Relaxed structures: P42/mnm IrO2(110) on Fm-3m LiBr(100)

4 cells of IrO2(110) on 5 of LiBr(100), with [1-1-2] along [01-3]; the film is strained by −3.7% and −3.8% in the plane and +1.6% along its normal. The learned potential PET-MAD placed the film on the substrate, for up to three pairs of terminations. DFT then relaxed up to 6 Å on each side of the interface, with the rest of the substrate held and the rest of the film rigid, and the same atoms of each slab alone.

The interface (35 Br, 32 Ir, 35 Li and 64 O atoms), relaxed in r2SCAN+rVV10:
166
Lattice="3.8478 7.6956 0 -7.6956 3.8478 0 0 0 44.8" pbc="T T F"
Br -1.922 1.92 6.869
Br -5.77 5.768 6.869
Br -1.922 5.768 6.869
Br 1.925 5.768 6.869
Br -1.922 9.615 6.869
Li -7.694 3.849 7.103
Li -3.846 3.849 7.103
Li 0.002 3.849 7.103
Li -3.846 7.697 7.103
Li 0.002 7.697 7.103
Li -1.912 1.931 9.582
Li -5.76 5.779 9.582
Li -1.912 5.779 9.582
Li 1.936 5.779 9.582
Li -1.912 9.627 9.582
Br -3.846 3.845 9.666
Br 0.002 3.845 9.666
Br -3.846 7.692 9.666
Br 0.002 7.692 9.666
Br -3.846 11.54 9.666
Li 0 0 12.349
Br -1.924 1.924 12.349
Li -3.848 3.848 12.349
Li 0 3.848 12.349
Br -5.772 5.772 12.349
Br -1.924 5.772 12.349
Br 1.924 5.772 12.349
Li -3.848 7.696 12.349
Li 0 7.696 12.349
Br -1.924 9.62 12.349
Br 0 0 15.07
Li -1.924 1.924 15.07
Br -3.848 3.848 15.07
Br 0 3.848 15.07
Li -5.772 5.772 15.07
Li -1.924 5.772 15.07
Li 1.924 5.772 15.07
Br -3.848 7.696 15.07
Br 0 7.696 15.07
Li -1.924 9.62 15.07
Li 0 0 17.79
Br -1.924 1.924 17.79
Li -3.848 3.848 17.79
Li 0 3.848 17.79
Br -5.772 5.772 17.79
Br -1.924 5.772 17.79
Br 1.924 5.772 17.79
Li -3.848 7.696 17.79
Li 0 7.696 17.79
Br -1.924 9.62 17.79
Li -1.879 1.875 20.321
Li -5.791 5.807 20.324
Li 1.94 5.777 20.365
Br -0.018 0.061 20.523
Li -1.861 5.847 20.487
Br -3.917 7.688 20.51
Br 0.083 7.702 20.515
Li -1.98 9.546 20.526
Br -3.849 3.833 20.556
Br 0.054 3.778 20.578
Br -1.856 5.639 23.001
Br -2.028 9.745 23.067
Li -3.845 3.815 23.171
Li -0.201 4.264 24.174
Li -0.866 7.627 24.172
Li -3.381 7.901 24.444
Li -7.381 3.795 24.466
Br 2.001 5.535 24.497
Br -5.003 5.948 24.533
Br 1.154 8.925 24.544
O -1.959 7.472 25.732
O -0.979 4.503 25.813
O -0.007 1.627 25.875
O -2.913 10.38 25.866
O 1.282 3.693 27.025
Ir 1.912 5.516 27.022
Ir -1.45 5.997 27.024
Ir -4.829 6.446 27.036
O 0.315 6.606 26.964
O -4.186 8.275 27.001
Ir 0.959 8.431 27.034
Ir -0.481 3.107 27.094
O -3.215 5.391 27.064
O 2.541 7.337 27.086
Ir -2.419 8.892 27.064
O -0.651 9.491 27.06
O -2.254 2.543 27.165
Ir -3.854 3.593 27.176
Ir -7.236 4.072 27.151
O -5.461 4.638 27.175
O -0.953 4.578 28.324
O -1.931 7.436 28.302
O -0.012 1.682 28.383
O -2.909 10.301 28.372
O 1.896 5.511 29.026
O -4.804 6.501 29.032
O 0.91 8.374 29.034
O -3.883 3.584 29.093
Ir -0.02 1.671 30.321
Ir -3.384 2.134 30.313
O -1.613 2.74 30.303
O 0.613 3.485 30.31
O -6.123 4.446 30.318
Ir -0.981 4.557 30.297
Ir -4.35 5.047 30.312
O -2.573 5.627 30.288
O -0.35 6.365 30.299
Ir 1.422 6.953 30.297
Ir -1.943 7.437 30.287
O 3.196 7.548 30.313
Ir -5.308 7.924 30.297
O -3.535 8.512 30.305
O -1.313 9.248 30.307
Ir -2.904 10.322 30.319
O -3.861 3.592 31.57
O 1.911 5.516 31.57
O -4.823 6.478 31.57
O 0.949 8.402 31.57
O -0.008 1.67 32.281
O -0.97 4.556 32.281
O -1.932 7.442 32.281
O -2.894 10.328 32.281
O -2.271 2.52 33.454
Ir -0.501 3.11 33.538
Ir -3.854 3.596 33.549
Ir -7.235 4.072 33.538
O -3.233 5.405 33.454
Ir 1.917 5.52 33.549
Ir -1.463 5.996 33.538
Ir -4.816 6.482 33.549
O 2.539 7.329 33.454
O -4.195 8.291 33.454
Ir 0.955 8.406 33.549
Ir -2.425 8.882 33.538
O 1.275 3.702 33.633
O -5.459 4.664 33.633
O 0.313 6.588 33.633
O -0.649 9.473 33.633
O -0.145 1.626 34.77
O -1.107 4.512 34.77
O -2.069 7.398 34.77
O -3.031 10.284 34.77
O -3.665 3.662 35.507
O 2.107 5.586 35.507
O -4.627 6.548 35.507
O 1.145 8.471 35.507
O 0.695 3.512 36.486
O -6.038 4.473 36.486
O -0.267 6.397 36.486
O -1.229 9.283 36.486
Ir 0.058 1.697 36.693
Ir -0.904 4.583 36.693
Ir -1.866 7.469 36.693
Ir -2.828 10.355 36.693
Ir -3.312 2.177 36.802
Ir -4.274 5.063 36.802
Ir 1.497 6.987 36.802
Ir -5.236 7.948 36.802
O -1.512 2.776 37.134
O -2.474 5.662 37.134
O 3.298 7.586 37.134
O -3.436 8.548 37.134
O -4.02 3.544 37.978
O 1.752 5.468 37.978
O -4.982 6.429 37.978
O 0.79 8.353 37.978

The strained slab of P42/mnm IrO2(110) alone (32 Ir and 64 O atoms), relaxed in r2SCAN+rVV10:
96
Lattice="3.8478 7.6956 0 -7.6956 3.8478 0 0 0 25.6" pbc="T T F"
O -0.066 1.647 6.707
O -1.028 4.532 6.707
O -1.99 7.418 6.707
O -2.952 10.304 6.707
O 1.347 3.721 7.739
O -5.387 4.683 7.739
O 0.385 6.607 7.739
O -0.577 9.492 7.739
Ir -0.439 3.125 7.915
Ir -7.172 4.087 7.915
Ir -1.401 6.011 7.915
Ir -2.363 8.897 7.915
Ir -3.801 3.608 8.006
Ir 1.971 5.532 8.006
Ir -4.763 6.494 8.006
Ir 1.009 8.418 8.006
O -2.207 2.536 8.086
O -3.169 5.422 8.086
O 2.603 7.346 8.086
O -4.131 8.308 8.086
O 0.088 1.697 9.2
O -0.874 4.583 9.2
O -1.836 7.469 9.2
O -2.798 10.355 9.201
O -4.013 3.536 9.928
O 1.759 5.46 9.928
O -4.974 6.422 9.928
O 0.797 8.345 9.928
O -1.622 2.73 11.111
O -2.584 5.615 11.111
O 3.188 7.539 11.111
O -3.546 8.501 11.111
Ir -0.024 1.659 11.165
Ir -3.399 2.137 11.181
O 0.598 3.47 11.23
O -6.136 4.431 11.23
Ir -0.985 4.545 11.165
Ir -4.361 5.023 11.181
O -0.364 6.355 11.23
Ir 1.411 6.947 11.181
Ir -1.947 7.431 11.165
Ir -5.323 7.909 11.181
O -1.326 9.241 11.23
Ir -2.909 10.317 11.165
O -3.865 3.585 12.445
O 1.906 5.509 12.445
O -4.827 6.47 12.445
O 0.944 8.394 12.445
O -0.013 1.663 13.156
O -0.975 4.548 13.156
O -1.937 7.434 13.156
O -2.899 10.32 13.156
O -2.276 2.512 14.329
O -3.238 5.398 14.329
O 2.534 7.322 14.329
O -4.2 8.284 14.329
Ir -0.506 3.102 14.413
Ir -3.859 3.589 14.424
Ir -7.239 4.064 14.413
Ir 1.913 5.513 14.424
Ir -1.468 5.988 14.413
Ir -4.821 6.475 14.424
Ir 0.951 8.398 14.424
Ir -2.43 8.874 14.413
O 1.27 3.694 14.508
O -5.464 4.656 14.508
O 0.308 6.58 14.508
O -0.654 9.466 14.508
O -0.15 1.619 15.645
O -1.112 4.504 15.645
O -2.074 7.39 15.645
O -3.036 10.276 15.645
O -3.67 3.654 16.381
O 2.102 5.578 16.381
O -4.632 6.54 16.381
O 1.14 8.464 16.381
O 0.69 3.504 17.36
O -6.043 4.466 17.36
O -0.271 6.39 17.36
O -1.233 9.275 17.36
Ir 0.054 1.689 17.568
Ir -0.908 4.575 17.568
Ir -1.87 7.461 17.568
Ir -2.832 10.347 17.568
Ir -3.317 2.169 17.677
Ir -4.279 5.055 17.677
Ir 1.493 6.979 17.677
Ir -5.241 7.941 17.677
O -1.517 2.768 18.009
O -2.479 5.654 18.009
O 3.293 7.578 18.009
O -3.441 8.54 18.009
O -4.025 3.536 18.853
O 1.747 5.46 18.853
O -4.987 6.422 18.853
O 0.785 8.346 18.853
